Relaxed structures: amorphous SiO2/HfO2 with an oxide layer of 50% Ba and 50% Sn

Each slab has the added oxide between SiO2 below and HfO2 above. Learned potentials melted, quenched and relaxed it. DFT then relaxed only its middle, for up to 12 steps.

A slab (Ba4Hf24O108Si24Sn4), relaxed in r2SCAN:
164
Lattice="10.5 0 0 0 10.5 0 0 0 30" pbc="T T F"
O 1.267 0.123 5.498
O 0.49 7.967 5.603
O 6.557 0.323 5.693
O 2.345 2.781 5.67
O 9.202 10.196 5.739
O 3.813 0.568 5.81
O 9.549 5.747 5.991
Si 2.338 1.19 6.128
O 5.148 8.707 6.099
Si 0.176 9.542 6.07
O 1.743 5.409 6.155
O 7.135 4.186 6.316
O 4.388 4.452 6.383
Si 0.481 6.482 6.388
O 7.004 6.656 6.412
Si 5.132 10.328 6.356
Si 2.765 4.144 6.525
Si 7.849 10.387 6.623
Si 8.097 5.47 6.692
Si 6.256 7.944 7.03
Si 5.749 4.013 7.207
O 7.51 8.94 7.294
O 1.971 1.234 7.711
O 0.181 9.492 7.685
O 5.652 2.505 7.761
O 7.8 0.941 7.885
O 5.297 0.058 7.981
O 0.517 6.892 7.963
O 2.685 3.723 8.096
O 8.501 5.274 8.267
O 5.387 7.601 8.361
Si 6.307 1.23 8.533
O 5.978 4.854 8.597
Si 2.272 2.344 8.841
Si 0.326 8.301 8.753
O 0.717 2.464 9.45
Si 7.509 4.832 9.419
O 9.386 7.992 9.527
O 8.357 3.429 9.875
Si 5.243 8.008 9.916
O 3.749 8.654 9.916
O 1.293 8.794 9.897
O 5.934 1.47 10.118
O 3.303 2.02 10.058
Si 10.014 3.255 10.237
O 0.131 4.752 10.264
O 6.366 9.197 10.262
O 7.818 5.963 10.556
Si 2.491 8.076 10.706
O 2.121 6.479 10.806
Si 8.877 7.188 10.834
Si 4.608 1.824 11.035
O 5.254 6.841 10.959
Si 0.815 5.692 11.383
O 8.077 0.276 11.743
O 9.96 2.469 11.666
O 10.159 6.772 11.745
Si 7.155 9.445 11.65
O 4.971 3.198 11.883
O 8.158 8.178 11.897
O 4.168 0.784 12.219
O 2.491 8.703 12.171
Sn 8.35 1.985 12.709
O 1.06 4.781 12.676
O 7.388 3.783 12.879
O 6.211 9.264 12.948
Ba 1.577 1.062 13.131
Si 5.909 3.196 13.231
Ba 5.39 6.607 13.344
O 6.396 1.657 13.539
Si 2.393 8.408 13.773
Sn 5.106 0.061 13.964
O 2.678 6.808 14.065
O 9.499 1.468 14.239
O 1.055 9.136 14.224
O 3.713 9.188 14.349
O 2.616 3.532 14.447
O 5.152 3.903 14.487
Sn 1.433 5.151 14.552
Ba 9.082 8.97 14.724
Si 3.888 3.266 15.431
O 4.338 1.696 15.534
O 10.486 3.963 15.639
O 6.225 10.317 15.565
O 0.685 6.477 15.778
O 5.378 6.612 15.829
O 1.426 1.17 15.951
Hf 10.156 1.985 16.056
O 8.518 7.126 16.313
O 9.478 0.054 16.726
O 7.903 4.585 16.745
O 3.467 3.884 16.871
Hf 9.681 5.577 16.868
Ba 3.15 7.472 17.003
Hf 5.343 0.591 17.144
Hf 6.728 6.567 17.116
O 3.743 9.928 17.066
O 8.638 2.181 17.544
Sn 2.148 0.45 17.731
Si 8.561 0.562 17.946
O 7.111 10.384 18.08
O 5.933 8.073 18.172
O 6.078 2.288 18.289
O 0.747 5.136 18.29
O 1.135 2.18 18.372
O 6.044 5.18 18.447
O 1.191 9.327 18.358
Hf 7.531 3.752 18.582
Hf 2.474 4.038 18.691
O 3.761 1.255 18.751
O 8.768 5.764 18.788
O 3.339 5.837 19.065
O 9.332 0.503 19.377
O 8.658 8.509 19.632
Hf 6.76 8.882 19.766
O 9.09 3.481 19.927
Hf 0.018 9.073 19.992
Hf 0.002 2.024 20.114
Hf 5.097 1.999 20.076
O 3.821 3.612 20.108
Hf 4.992 5.433 20.106
Hf 10.236 5.389 20.06
O 6.151 0.236 20.547
O 6.329 3.707 20.526
O 1.111 3.798 20.519
O 0.663 7.193 20.48
O 1.006 0.287 20.645
O 6.159 7.119 20.617
O 5.018 1.977 22.226
O 10.272 1.971 22.221
O 5.016 5.471 22.211
O 10.264 5.475 22.225
O 5.019 8.966 22.22
O 10.265 8.966 22.227
O 2.296 1.969 22.42
O 7.545 1.973 22.414
O 2.29 5.471 22.413
O 7.543 5.473 22.424
O 2.293 8.969 22.414
O 7.544 8.974 22.427
Hf 1.181 0.219 22.706
Hf 6.432 0.223 22.71
Hf 1.18 3.72 22.704
Hf 6.429 3.724 22.705
Hf 1.175 7.22 22.708
Hf 6.431 7.222 22.705
Hf 3.764 1.97 23.809
Hf 9.016 1.973 23.803
Hf 3.766 5.47 23.796
Hf 9.014 5.472 23.812
Hf 3.764 8.968 23.802
Hf 9.016 8.972 23.814
O 2.618 0.218 24.233
O 5.058 0.22 24.177
O 7.869 0.229 24.238
O 10.309 0.222 24.177
O 2.618 3.722 24.23
O 5.058 3.727 24.177
O 7.867 3.721 24.233
O 10.309 3.724 24.176
O 2.617 7.22 24.229
O 5.057 7.217 24.172
O 7.866 7.223 24.239
O 10.308 7.223 24.186

A slab (Ba4Hf24O108Si24Sn4), relaxed in r2SCAN:
164
Lattice="10.5 0 0 0 10.5 0 0 0 30" pbc="T T F"
O 0.204 5.249 5.49
O 2.096 7.242 5.623
O 9.776 2.42 5.745
O 10 7.893 5.846
O 7.37 8.236 5.828
O 7.091 1.838 5.89
O 4.869 7.239 5.959
O 8.949 10.359 5.954
Si 0.604 6.722 6.111
Si 10.411 3.842 6.327
Si 8.625 1.405 6.377
Si 8.78 8.806 6.427
O 4.255 3.054 6.495
Si 3.409 7.758 6.468
O 3.461 9.398 6.492
Si 6.324 7.329 6.681
Si 5.748 2.313 6.778
O 1.421 3.504 6.91
O 7.015 5.874 6.87
O 9.135 4.276 7.24
O 5.224 0.851 7.299
Si 2.862 2.906 7.416
Si 3.783 0.12 7.524
O 2.651 1.291 7.486
O 6.499 3.457 7.65
Si 7.624 4.631 7.694
O 0.657 6.54 7.728
O 3.221 7.095 7.946
O 8.755 1.414 8.02
O 6.136 8.044 8.144
O 8.639 8.682 8.075
Si 1.826 6.92 8.769
O 3.176 3.6 8.875
Si 7.291 8.768 9.035
O 3.758 9.966 8.985
O 7.843 4.937 9.258
O 7.026 10.352 9.282
Si 8.044 1.105 9.432
O 1.688 8.315 9.573
O 7.18 2.367 9.945
O 1.949 5.712 9.863
Si 2.42 4.209 10.16
Si 2.968 9.175 10.183
Si 7.121 3.94 10.322
O 5.554 4.388 10.363
O 9.248 0.836 10.451
O 7.586 8.115 10.466
O 3.982 8.152 10.897
O 1.248 3.404 10.963
O 2.348 10.166 11.281
O 3.36 4.094 11.602
O 7.769 4.163 11.767
Si 4.991 4.601 11.865
Si 9.151 0.759 12.081
Si 7.57 8.526 12.074
O 4.944 6.133 12.23
Si 4.635 7.724 12.342
O 8.124 10.036 12.36
Si 2.002 3.247 12.471
O 6.008 8.541 12.512
O 0.155 0.45 12.557
Si 1.747 0.238 12.67
O 8.704 2.167 12.699
Ba 9.831 5.482 12.738
O 2.423 1.746 12.781
O 5.666 3.614 12.884
O 8.433 7.487 12.898
Si 7.317 3.112 13.179
O 1.391 4.09 13.627
O 3.656 7.935 13.551
O 6.678 1.837 14.006
O 1.99 9.968 14.04
O 7.938 4.194 14.278
O 0.707 7.309 14.968
Sn 2.446 8.173 15.073
O 9.164 0.113 15.528
Sn 7.417 0.945 15.54
Ba 8.653 8.015 15.456
O 6.502 9.642 15.722
Ba 0.965 0.861 16.071
O 5.197 4.115 16.059
Sn 7.253 4.447 16.145
O 3.26 6.574 16.09
O 6.44 6.341 16.227
O 5.319 1.425 16.326
Ba 1.132 5.062 16.512
O 3.053 9.501 16.521
O 8.9 5.54 16.632
O 2.945 2.547 16.713
Si 4.544 2.793 16.748
O 7.871 2.534 16.751
Hf 5.08 9.978 17.019
Hf 4.787 6.3 17.238
O 4.69 8.165 18.062
O 4.736 3.147 18.341
O 9.536 7.757 18.413
O 9.72 3.919 18.513
O 7.115 4.341 18.522
O 6.552 10.428 18.47
O 4.074 0.46 18.609
Sn 8.491 5.902 18.596
O 1.75 7.623 18.622
O 1.552 0.515 18.668
O 9.189 0.552 18.66
O 1.884 3.917 18.78
O 7.101 7.423 18.802
Hf 8.387 2.457 18.869
Hf 2.899 2.227 19.048
Hf 2.798 9.233 18.957
Hf 8.238 9.234 19.121
O 4.685 5.761 19.245
Hf 5.624 4.004 20.077
Hf 0.434 7.479 20.146
Hf 5.439 0.445 20.204
Hf 0.189 0.554 20.237
Hf 0.465 4.087 20.188
O 9.627 5.819 20.21
Hf 5.606 7.437 20.172
O 6.9 2.257 20.328
O 9.655 2.32 20.447
O 4.332 9.139 20.379
O 4.342 2.242 20.539
O 9.642 9.264 20.511
O 1.644 9.296 20.643
O 1.636 2.188 20.682
O 1.556 5.801 20.733
O 6.888 9.254 20.68
O 6.679 5.703 20.76
O 0.465 0.497 22.319
O 5.713 0.496 22.32
O 0.464 3.995 22.316
O 5.713 3.996 22.322
O 0.463 7.501 22.318
O 5.714 7.495 22.318
O 2.993 0.5 22.513
O 8.242 0.493 22.519
O 2.992 3.999 22.515
O 8.24 3.992 22.515
O 2.991 7.501 22.51
O 8.241 7.497 22.517
Hf 1.878 2.249 22.801
Hf 7.127 2.243 22.805
Hf 7.128 5.744 22.803
Hf 1.878 5.75 22.799
Hf 7.127 9.245 22.804
Hf 1.875 9.25 22.799
Hf 4.461 0.497 23.905
Hf 9.715 0.495 23.907
Hf 4.464 3.998 23.906
Hf 9.715 3.994 23.902
Hf 4.461 7.498 23.902
Hf 9.714 7.497 23.904
O 0.509 2.248 24.275
O 3.316 2.249 24.33
O 5.758 2.245 24.278
O 8.568 2.246 24.332
O 0.51 5.75 24.272
O 5.76 5.749 24.278
O 8.57 5.744 24.327
O 3.318 5.75 24.326
O 3.311 9.249 24.329
O 5.752 9.245 24.272
O 8.563 9.246 24.337
O 0.505 9.25 24.274

A slab (Ba4Hf24O108Si24Sn4), relaxed in r2SCAN:
164
Lattice="10.5 0 0 0 10.5 0 0 0 30" pbc="T T F"
O 7.592 0.254 5.478
O 5.003 0.852 5.468
O 8.409 8.034 5.483
O 10.147 10.115 5.704
O 2.281 0.068 5.754
O 4.732 4.597 5.918
O 7.334 5.437 5.855
O 6.743 2.852 6.023
Si 8.635 9.6 6.005
Si 6.46 1.243 6.138
O 3.147 2.494 6.221
O 2.041 4.934 6.191
Si 3.574 0.929 6.266
O 9.927 5.965 6.288
Si 8.407 6.592 6.313
Si 6.264 4.363 6.473
Si 3.355 4.049 6.606
Si 0.918 10.482 6.652
Si 0.693 5.272 7.059
O 0.814 1.424 7.375
O 8.428 9.501 7.614
O 3.861 0.274 7.742
O 6.341 0.931 7.73
O 0.218 3.897 7.724
O 7.872 6.981 7.805
O 5.873 8.886 7.921
O 0.94 9.397 7.856
O 6.105 4.55 8.105
O 3.555 4.084 8.232
O 1.153 6.205 8.287
Si 7.405 8.448 8.31
Si 5.293 10.36 8.383
Si 0.314 2.493 8.465
O 9.287 2.164 8.858
Si 4.897 4.13 9.145
O 2.933 7.648 9.541
Si 0.706 9.54 9.487
Si 1.511 6.883 9.646
O 1.236 2.476 9.822
O 5.338 2.725 9.768
O 5.278 0.166 9.939
O 7.266 8.329 9.946
O 0.338 8.005 9.967
O 9.939 10.417 9.97
Si 9.085 1.319 10.235
O 4.757 5.188 10.338
O 2.123 9.929 10.261
O 7.518 1.236 10.508
Si 5.914 1.493 10.641
Si 3.106 8.714 10.781
O 1.586 5.944 10.95
O 4.679 8.655 11.085
Si 6.235 8.282 11.248
O 9.822 2.057 11.46
Si 0.93 2.43 11.472
O 6.263 6.725 11.803
Si 5.224 5.422 11.873
O 5.426 1.596 12.141
O 2.391 8.088 12.111
O 1.2 3.844 12.235
Si 2.308 6.456 12.333
O 7.003 9.153 12.327
Ba 9.147 7.054 12.404
O 1.758 1.442 12.477
O 3.822 5.919 12.621
O 5.967 4.281 12.677
O 1.299 6.272 13.549
O 7.708 0.898 13.617
Sn 6.377 2.396 13.674
Si 7.609 9.801 13.757
O 9.044 9.062 13.866
Sn 1.815 3.009 13.973
O 3.703 3.509 14.419
O 9.546 5.317 14.399
O 0.003 2.289 14.508
Ba 0.925 10.094 14.555
O 3.435 9.678 14.651
O 7.421 3.594 14.826
O 6.58 9.296 14.922
Si 0.534 5.851 14.977
O 5.389 1.499 15.159
Si 8.336 4.764 15.431
Ba 4.987 5.991 15.408
O 1.287 4.505 15.508
O 7.466 6.06 15.767
O 0.407 7.186 15.796
Hf 4.86 9.894 15.78
O 2.079 1.939 15.973
Sn 3.979 2.506 16.182
Sn 0.161 2.653 16.436
O 9.188 4.143 16.724
O 4.471 8.217 16.943
O 9.902 0.823 16.97
O 4.476 4.112 17.224
O 4.33 0.796 17.287
Ba 8.878 7.755 17.262
O 0.232 2.912 18.466
O 10.416 6.024 18.639
O 7.741 5.81 18.678
O 2.564 6.169 18.713
O 7.939 9.912 18.688
Hf 9.159 0.985 18.775
O 8.025 2.639 18.811
Hf 3.708 7.921 18.756
O 2.448 9.63 18.765
O 3.002 2.614 18.978
Hf 9.271 4.485 18.956
Hf 3.877 4.609 19.105
Hf 3.839 0.661 19.215
O 5.012 6.454 19.305
O 4.961 9.319 19.572
O 0.203 0.796 20.061
O 5.55 1.167 20.096
O 5.497 4.158 20.189
Hf 1.122 6.229 20.225
Hf 1.383 2.695 20.261
Hf 6.705 6.038 20.285
O 0.091 8.022 20.287
Hf 6.777 9.759 20.305
Hf 6.812 2.667 20.415
Hf 1.265 9.536 20.428
O 0.144 4.338 20.541
O 2.651 4.428 20.77
O 7.996 4.413 20.833
O 2.655 7.895 20.777
O 7.454 7.901 20.753
O 2.628 0.875 20.861
O 7.992 0.911 20.857
O 1.477 2.653 22.465
O 6.726 2.657 22.476
O 1.474 6.157 22.469
O 6.721 6.159 22.482
O 1.472 9.649 22.465
O 6.72 9.652 22.478
O 4.006 2.653 22.666
O 9.253 2.655 22.67
O 4.004 6.153 22.663
O 9.25 6.154 22.67
O 9.249 9.65 22.674
O 4.002 9.65 22.671
Hf 2.892 0.901 22.948
Hf 2.89 4.402 22.948
Hf 8.14 0.902 22.96
Hf 8.138 4.403 22.963
Hf 2.887 7.901 22.951
Hf 8.134 7.902 22.964
Hf 0.23 2.651 24.053
Hf 5.475 2.651 24.06
Hf 0.225 6.151 24.056
Hf 5.47 6.152 24.063
Hf 0.229 9.649 24.055
Hf 5.474 9.65 24.063
O 1.523 0.899 24.419
O 6.77 0.904 24.431
O 1.524 4.398 24.422
O 6.77 4.399 24.437
O 1.523 7.904 24.429
O 6.77 7.906 24.443
O 4.328 0.903 24.482
O 9.583 0.902 24.483
O 4.327 4.404 24.48
O 9.582 4.405 24.484
O 4.327 7.899 24.482
O 9.581 7.899 24.487

A slab (Ba4Hf24O108Si24Sn4), relaxed in r2SCAN:
164
Lattice="10.5 0 0 0 10.5 0 0 0 30" pbc="T T F"
O 1.678 7.81 5.36
O 2.26 10.498 5.593
O 1.025 2.388 5.803
O 9.948 6.637 5.825
O 1.518 5.007 5.858
O 4.038 8.484 6.012
O 7.526 5.428 6.131
Si 1.042 6.544 6.142
Si 2.509 8.99 6.118
Si 2.102 1.363 6.468
O 3.497 2.172 6.458
O 5.747 3.474 6.533
O 5.216 6.1 6.493
O 5.687 0.768 6.618
Si 0.705 3.779 6.578
O 9.637 4.157 6.551
Si 9.001 5.64 6.68
Si 6.244 4.941 6.979
Si 4.938 7.596 7.021
Si 4.978 2.168 7.073
O 6.199 8.6 7.293
O 1.365 6.654 7.741
O 2.074 9.091 7.671
Si 6.011 10.142 7.759
O 1.629 1.094 8.017
O 0.963 3.523 8.18
O 8.922 6.267 8.172
O 7.383 0.137 8.427
O 4.189 7.248 8.389
O 9.574 1.588 8.476
O 6.573 4.87 8.586
O 4.911 2.234 8.716
Si 1.471 7.997 8.666
Si 0.591 2.062 8.82
O 4.709 10.22 8.785
O 10.448 8.305 9.093
Si 8.236 1.189 9.295
Si 9.144 7.372 9.325
O 7.439 2.564 9.371
O 7.727 8.105 9.674
Si 4.673 1.002 9.824
Si 6.811 3.915 9.875
Si 3.901 7.301 9.964
O 2.383 7.902 10.012
O 3.17 0.996 10.445
O 0.831 2.098 10.423
O 3.784 5.844 10.637
O 8.678 0.582 10.709
O 9.501 6.601 10.744
O 5.128 8.11 10.663
O 5.485 3.851 10.773
O 7.984 4.414 10.945
O 5.725 1.023 10.99
Si 6.709 8.097 10.972
Si 2.212 1.969 11.274
O 2.899 3.451 11.34
Si 4.142 4.491 11.42
Si 8.367 5.802 11.621
O 7.028 6.69 11.743
O 7.139 9.273 11.975
Si 8.407 10.305 12.089
O 9.755 9.352 12.289
O 1.881 1.384 12.759
O 4.571 4.661 12.949
O 9.164 5.81 13.051
Sn 9.976 7.666 13.19
O 8.163 0.798 13.32
Ba 5.829 2.017 13.262
O 1.315 7.37 13.682
Si 2.585 1.474 14.28
O 2.738 3.1 14.375
O 3.94 0.651 14.462
O 3.789 6.893 14.519
Ba 0.039 3.993 14.578
Sn 3.819 4.778 14.782
O 9.027 8.271 14.799
Si 2.245 6.997 14.976
O 1.425 0.956 15.363
Ba 9.331 0.314 15.494
O 5.454 4.052 15.527
O 2.018 5.423 15.47
O 10.162 6.187 16.006
Si 8.967 7.278 16.11
O 8.182 4.016 16.253
O 7.457 6.842 16.292
O 2 7.886 16.327
Ba 4.526 9.306 16.429
O 10.375 2.701 16.806
Sn 6.517 5.147 16.789
O 2.865 2.888 17.148
O 4.924 6.455 17.063
Sn 1.44 1.584 17.343
O 9.616 8.158 17.334
O 5.589 1.092 17.506
Hf 0.85 6.859 17.722
O 8.27 10.354 17.704
Hf 9.147 3.811 17.987
O 2.88 0.275 18.16
Hf 4.232 2.271 18.451
O 4.779 4.237 18.523
O 0.237 0.565 18.648
O 7.266 4.659 18.588
O 9.894 5.624 18.612
O 2.149 5.593 18.737
Hf 4.105 6.205 18.802
Hf 6.995 0.829 18.913
Hf 9.455 9.345 19.026
O 8.495 2.315 19.123
O 0.907 8.375 19.105
O 6.24 9.499 19.273
O 3.601 8.146 19.365
O 0.365 3.193 19.686
Hf 2.33 9.799 19.843
O 5.871 2.326 19.907
O 2.913 2.366 19.949
O 5.703 6.616 19.947
O 8.712 7.863 20.09
Hf 6.005 4.294 20.268
O 8.431 0.148 20.413
Hf 9.936 1.597 20.415
Hf 2.128 4.127 20.358
Hf 9.342 6.117 20.49
Hf 5.31 8.511 20.538
O 4.027 4.951 20.848
O 4.034 10.126 20.918
O 0.744 0.091 20.956
O 7.765 5.052 21.011
O 0.667 5.442 21.036
O 2.41 3.779 22.58
O 5.912 3.78 22.582
O 9.413 3.781 22.584
O 2.412 9.03 22.569
O 5.909 9.032 22.57
O 9.412 9.035 22.568
O 2.411 1.056 22.764
O 5.911 1.056 22.767
O 9.411 1.06 22.765
O 2.412 6.303 22.775
O 5.913 6.304 22.773
O 9.412 6.306 22.764
Hf 4.16 10.44 23.05
Hf 0.661 5.189 23.064
Hf 4.162 5.19 23.065
Hf 7.662 5.189 23.066
Hf 0.661 10.441 23.051
Hf 7.662 10.443 23.05
Hf 2.412 2.522 24.16
Hf 5.911 2.522 24.162
Hf 9.412 2.522 24.163
Hf 2.412 7.778 24.156
Hf 5.913 7.779 24.156
Hf 9.412 7.777 24.151
O 0.663 3.815 24.536
O 4.16 3.815 24.535
O 7.66 3.815 24.538
O 0.66 9.068 24.522
O 4.16 9.069 24.523
O 7.658 9.068 24.519
O 0.661 1.372 24.582
O 4.16 1.373 24.58
O 7.661 1.373 24.584
O 0.657 6.628 24.586
O 4.162 6.628 24.588
O 7.665 6.629 24.585

A slab (Ba4Hf24O108Si24Sn4), relaxed in r2SCAN:
164
Lattice="10.5 0 0 0 10.5 0 0 0 30" pbc="T T F"
O 0.426 2.668 5.439
O 5.72 2.302 5.504
O 3.056 2.138 5.561
O 8.345 2.953 5.591
O 6.562 4.777 6.069
Si 6.883 3.196 6.199
Si 9.728 3.36 6.299
Si 4.426 1.811 6.352
Si 1.737 2.535 6.394
O 10.031 4.957 6.424
O 4.343 6.039 6.394
O 3.531 8.483 6.472
O 1.696 6.511 6.573
O 4.562 0.267 6.728
Si 3.181 6.99 6.974
Si 5.746 5.693 7.118
O 1.871 3.975 7.163
Si 0.891 5.282 7.264
O 1.403 1.349 7.471
O 6.633 6.939 7.606
Si 4.098 9.515 7.595
O 4.299 2.592 7.775
O 6.863 2.815 7.794
O 9.836 2.84 7.854
O 9.449 0.381 8.328
Si 0.095 1.511 8.426
O 5.412 4.876 8.48
O 5.341 8.984 8.484
Si 5.512 3.273 8.594
O 3.284 7.019 8.608
O 7.892 8.933 8.656
O 2.936 9.624 8.746
O 0.522 5.616 8.803
Si 6.588 8.017 8.81
Si 8.641 10.102 9.472
Si 2.677 8.253 9.552
O 0.594 1.668 9.93
O 1.11 8.2 9.891
O 5.672 2.753 10.088
O 6.523 7.216 10.262
Si 0.474 5.534 10.414
O 7.971 0.711 10.457
O 9.447 9.273 10.55
O 10.474 4.082 10.837
O 9.907 6.628 10.973
O 3.368 8.068 10.994
Si 10.455 8.168 11.031
O 4.463 5.74 11.088
Si 0.499 2.613 11.233
O 1.872 5.84 11.212
Si 5.995 6.161 11.406
Si 6.045 3.191 11.603
O 6.728 4.705 11.55
Si 3.223 6.587 11.656
O 1.978 2.706 11.838
Si 8.382 1.192 11.979
O 9.811 1.999 12.141
O 7.176 2.244 12.284
O 4.61 3.132 12.343
O 3.452 0.665 12.601
O 0.209 8.597 12.554
Si 3.265 2.288 12.737
O 6.015 6.79 12.932
O 8.642 10.487 13.022
O 4.965 9.097 13.239
O 3.444 6.824 13.262
Si 9.585 9.226 13.628
Si 4.842 7.58 13.788
Si 4.349 10.481 13.793
O 8.536 8.147 14.107
Ba 8.881 5.558 14.246
O 5.356 1.116 14.305
O 2.896 2.65 14.253
O 0.436 4.473 14.589
O 0.031 9.789 14.814
O 3.523 10.2 15.204
Ba 0.01 2.155 15.382
Ba 2.528 5.141 15.399
O 4.847 7.606 15.409
O 8.223 3.484 15.7
Sn 4.081 1.942 15.779
O 4.95 3.775 15.983
O 1.865 7.624 16.113
Ba 7.235 9.151 16.203
Sn 0.25 8.842 16.629
Sn 3.408 8.773 16.699
O 2.366 2.11 16.78
Sn 6.696 3.248 16.802
O 9.294 7.359 16.765
O 5.691 1.386 16.906
O 9.396 10.322 17.152
O 1.87 9.909 17.404
O 4.471 9.754 18.217
O 0.074 2.343 18.338
O 6.806 4.68 18.302
O 3.747 7.358 18.312
Hf 1.864 1.226 18.549
O 7.415 2.213 18.506
O 0.37 5.15 18.565
Hf 9.24 6.537 18.632
O 7.218 7.259 18.605
O 0.545 7.697 18.565
O 3.726 4.873 18.742
O 7.263 10.109 18.705
Hf 9.039 0.854 18.924
O 3.808 1.811 18.929
Hf 5.641 0.954 18.95
Hf 5.472 6.162 18.997
Hf 2.081 6.217 19.076
O 0.331 0.045 19.259
Hf 0.17 3.631 20.023
Hf 7.345 3.617 20.142
Hf 3.854 8.912 20.107
O 1.876 2.541 20.212
Hf 3.75 3.429 20.196
O 9.162 7.779 20.198
Hf 7.301 8.75 20.181
Hf 0.479 8.906 20.25
O 5.649 2.483 20.37
O 9.036 2.463 20.416
O 8.927 5.045 20.353
O 5.471 7.651 20.378
O 2.198 7.662 20.456
O 2.314 10.212 20.54
O 1.993 4.991 20.649
O 5.615 5.007 20.621
O 5.502 10.2 20.62
O 8.871 10.207 20.661
O 0.298 3.833 22.28
O 3.8 3.833 22.277
O 7.308 3.831 22.28
O 0.298 9.084 22.269
O 3.799 9.085 22.27
O 7.303 9.08 22.272
O 0.298 1.111 22.464
O 3.802 1.111 22.466
O 7.301 1.108 22.461
O 0.296 6.358 22.472
O 3.798 6.357 22.473
O 7.3 6.357 22.472
Hf 2.048 10.497 22.75
Hf 9.049 10.491 22.75
Hf 2.046 5.244 22.762
Hf 5.549 5.245 22.764
Hf 9.048 5.24 22.767
Hf 5.55 10.494 22.753
Hf 0.298 2.576 23.859
Hf 3.801 2.58 23.859
Hf 7.302 2.573 23.859
Hf 0.297 7.832 23.856
Hf 3.796 7.833 23.856
Hf 7.299 7.83 23.858
O 2.05 3.87 24.234
O 5.548 3.871 24.233
O 9.049 3.868 24.242
O 2.045 9.124 24.222
O 5.545 9.125 24.228
O 9.049 9.123 24.228
O 2.049 1.429 24.278
O 5.553 1.429 24.282
O 9.047 1.424 24.28
O 2.046 6.683 24.286
O 5.548 6.685 24.286
O 9.046 6.681 24.289

A slab (Ba4Hf24O108Si24Sn4), relaxed in r2SCAN:
164
Lattice="10.5 0 0 0 10.5 0 0 0 30" pbc="T T F"
O 8.34 2.939 5.376
O 9.342 5.638 5.615
O 2.795 9.296 5.806
O 0.24 7.899 5.939
O 4.373 0.968 5.964
O 0.444 3.66 5.974
Si 9.357 4.074 6.062
O 2.63 5.498 6.08
O 7.881 7.636 6.336
O 5.598 9.187 6.386
O 5.832 3.13 6.504
Si 9.432 7.019 6.483
Si 4.148 9.952 6.511
O 2.979 3.093 6.58
Si 1.805 4.212 6.705
O 5.072 6.774 6.673
Si 1.552 8.604 6.678
Si 4.413 2.364 6.812
Si 7.42 2.819 6.784
Si 6.339 7.835 6.95
Si 3.541 6.37 7.128
O 8.438 3.956 7.46
O 2.469 7.542 7.543
O 0.802 9.751 7.542
O 7.462 1.465 7.717
O 9.897 6.681 8.023
O 3.784 10.035 8.104
O 1.189 4.68 8.162
O 4.423 2.023 8.4
O 3.766 5.393 8.403
O 6.7 7.83 8.528
Si 0.62 0.262 8.781
O 9.77 1.144 8.768
O 1.883 1.278 8.782
Si 3.447 0.871 8.965
Si 0.252 5.694 9.023
O 7.19 5.32 9.11
Si 8.202 1.289 9.172
Si 8.298 4.226 9.261
O 9.76 4.576 9.67
O 7.932 2.785 9.796
Si 6.881 6.835 9.803
O 7.411 0.207 10.008
Si 4.281 5.372 10.004
O 0.447 9.862 10.065
O 5.35 6.539 10.228
O 0.615 6.551 10.332
O 3.646 0.458 10.497
O 4.775 3.979 10.692
O 3.088 5.914 10.92
O 7.864 7.144 10.95
O 2.429 8.545 11.111
Si 1.086 9.399 11.442
O 5.86 1.755 11.519
Si 6.928 0.537 11.563
Si 2.986 7.22 11.871
Si 3.189 0.712 12.041
Si 4.913 2.975 12.026
Si 0.239 6.805 11.966
O 0.012 8.434 12.147
O 6.233 9.673 12.071
O 1.605 0.252 12.233
O 8.34 1.073 12.166
O 3.417 2.297 12.259
O 4.357 7.696 12.571
O 9.77 5.8 12.661
O 1.731 6.701 12.791
Si 5.109 9.093 13.133
O 3.951 10.277 13.117
Ba 7.205 6.205 13.344
O 5.424 3.644 13.393
Si 8.567 1.228 13.796
O 6.995 1.334 14.3
Ba 0.86 4.367 14.267
O 9.337 10.423 14.303
O 9.386 2.531 14.352
O 5.756 8.662 14.484
O 2.319 2.409 15.041
Ba 1.255 0.169 15.203
Sn 5.978 2.791 15.363
O 7.5 4.163 15.409
O 8.183 7.073 15.502
Ba 7.636 9.533 15.944
O 4.666 1.491 16.407
Sn 8.851 2.781 16.416
O 4.903 4.212 16.433
O 9.777 4.624 16.477
Hf 3.129 3.067 16.656
O 10.178 1.349 16.785
O 1.895 4.612 16.77
Sn 8.021 5.708 16.82
O 7.134 1.816 16.899
O 7.479 4.152 18.093
O 2.044 2.208 18.161
Sn 0.459 4.887 18.154
O 6.662 6.629 18.181
Hf 5.401 1.077 18.315
O 6.599 9.845 18.338
O 9.335 6.504 18.357
O 1.365 6.723 18.404
O 1.349 9.896 18.386
O 4.132 9.879 18.427
O 4.485 2.997 18.637
O 9.842 3.117 18.637
O 4.188 6.511 18.552
O 9.335 9.9 18.55
Hf 5.41 4.834 18.691
Hf 0.208 1.145 18.76
Hf 5.368 8.24 18.894
Hf 0.185 8.274 18.967
O 6.918 1.502 19.686
O 1.663 4.571 19.757
Hf 8.176 3.209 19.926
Hf 7.927 10.121 19.945
Hf 2.877 2.846 19.987
Hf 2.729 6.435 19.975
Hf 8.002 6.465 20.03
Hf 2.756 10.016 19.982
O 4.168 1.138 20.349
O 1.579 1.201 20.349
O 6.71 4.825 20.277
O 6.834 8.239 20.255
O 9.326 1.262 20.391
O 4.065 4.763 20.426
O 1.606 8.261 20.36
O 9.305 4.867 20.487
O 4.104 8.249 20.46
O 9.352 8.164 20.468
O 2.951 3.004 22.105
O 8.203 3.003 22.095
O 2.953 6.503 22.106
O 8.204 6.503 22.095
O 2.951 10.005 22.106
O 8.202 10.004 22.096
O 0.23 3 22.296
O 5.477 2.999 22.3
O 0.231 6.501 22.294
O 5.478 6.498 22.299
O 0.229 9.999 22.297
O 5.477 9.999 22.3
Hf 4.364 1.25 22.592
Hf 9.616 1.249 22.58
Hf 4.364 4.749 22.592
Hf 9.616 4.75 22.58
Hf 4.366 8.249 22.591
Hf 9.617 8.249 22.58
Hf 1.699 2.999 23.688
Hf 6.953 2.998 23.682
Hf 1.699 6.499 23.687
Hf 6.953 6.498 23.681
Hf 1.699 9.998 23.688
Hf 6.953 9.998 23.682
O 8.245 8.251 24.05
O 0.553 1.249 24.108
O 5.807 1.248 24.113
O 2.994 1.252 24.065
O 8.246 1.252 24.052
O 2.993 4.749 24.064
O 5.806 4.749 24.113
O 0.552 4.75 24.11
O 8.246 4.751 24.05
O 0.552 8.248 24.11
O 5.806 8.248 24.113
O 2.994 8.251 24.062
